Relaxed surfaces of HgGaF5 (C2/c)

Miller indices refer to the conventional cell with roughly a = 9.0 Å, b = 6.5 Å, c = 7.6 Å, beta = 116.0°. A slab's termination, or an adsorbate's site, needn't be the most stable one. Unless it was free, the lattice is the bulk crystal's, which may come from another functional.

A (10-2) slab (60 F, 12 Ga and 12 Hg atoms), relaxed in r2SCAN+rVV10 with the first 28 atoms held:
84
Lattice="6.3044 0 0 0 15.6316 0 0 0 24.147" pbc="T T F"
F 4.509 1.228 10.865
F 1.795 9.044 10.865
Ga 0 0.729 11.125
F 0.57 2.492 11.147
Hg 0.183 4.636 11.125
F 2.802 4.636 11.125
F 0.57 6.781 11.102
Ga 0 8.544 11.125
F 5.735 10.308 11.147
F 3.502 12.452 11.125
Hg 6.122 12.452 11.125
F 5.735 14.597 11.102
F 1.795 0.229 11.384
F 4.509 8.044 11.384
F 4.947 5.258 12.763
F 1.357 13.074 12.763
Hg 3.335 0.85 13.022
F 5.954 0.85 13.022
F 3.722 2.995 13
Ga 3.152 4.758 13.022
F 2.582 6.521 13.045
F 0.35 8.666 13.022
Hg 2.969 8.666 13.022
F 2.582 10.81 13
Ga 3.152 12.574 13.022
F 3.722 14.337 13.045
F 1.357 4.258 13.282
F 4.947 12.074 13.282
F 0.089 6.797 6.842
F 6.216 14.613 6.842
F 0.118 2.589 6.925
F 6.186 10.404 6.925
F 1.87 0.643 7.132
F 4.434 8.459 7.132
Ga 0.09 0.782 7.392
F 3.698 4.454 7.381
Ga 6.214 8.598 7.392
F 2.606 12.269 7.381
F 4.595 0.872 7.549
Hg 5.909 4.727 7.483
F 1.709 8.687 7.549
Hg 0.396 12.543 7.483
F 1.388 5.077 8.909
F 4.917 12.893 8.909
Hg 3.029 0.549 9.186
F 0.352 0.627 9.242
F 2.544 2.746 9.199
Ga 3.172 4.472 9.194
Hg 3.275 8.365 9.186
F 5.952 8.443 9.242
F 3.761 10.562 9.199
Ga 3.133 12.288 9.194
F 3.86 6.227 9.277
F 2.445 14.043 9.277
F 4.967 3.898 9.557
F 1.337 11.714 9.557
F 1.815 1.588 14.59
F 4.489 9.404 14.59
F 5.696 2.74 14.948
F 3.505 4.859 14.905
F 5.597 7.075 14.87
F 0.608 10.556 14.948
F 2.8 12.675 14.905
F 0.707 14.891 14.87
Ga 0.019 1.014 14.953
Hg 6.181 4.938 14.961
Ga 6.285 8.83 14.953
Hg 0.123 12.753 14.961
F 4.54 0.41 15.238
F 1.765 8.225 15.238
F 1.443 4.615 16.598
F 4.861 12.431 16.598
Hg 2.756 0.759 16.664
Hg 3.548 8.575 16.664
F 0.546 1.033 16.766
Ga 3.242 4.704 16.755
F 5.759 8.849 16.766
Ga 3.062 12.52 16.755
F 5.023 4.843 17.015
F 1.282 12.659 17.015
F 3.27 2.898 17.222
F 3.034 10.714 17.222
F 3.064 6.505 17.305
F 3.241 14.321 17.305
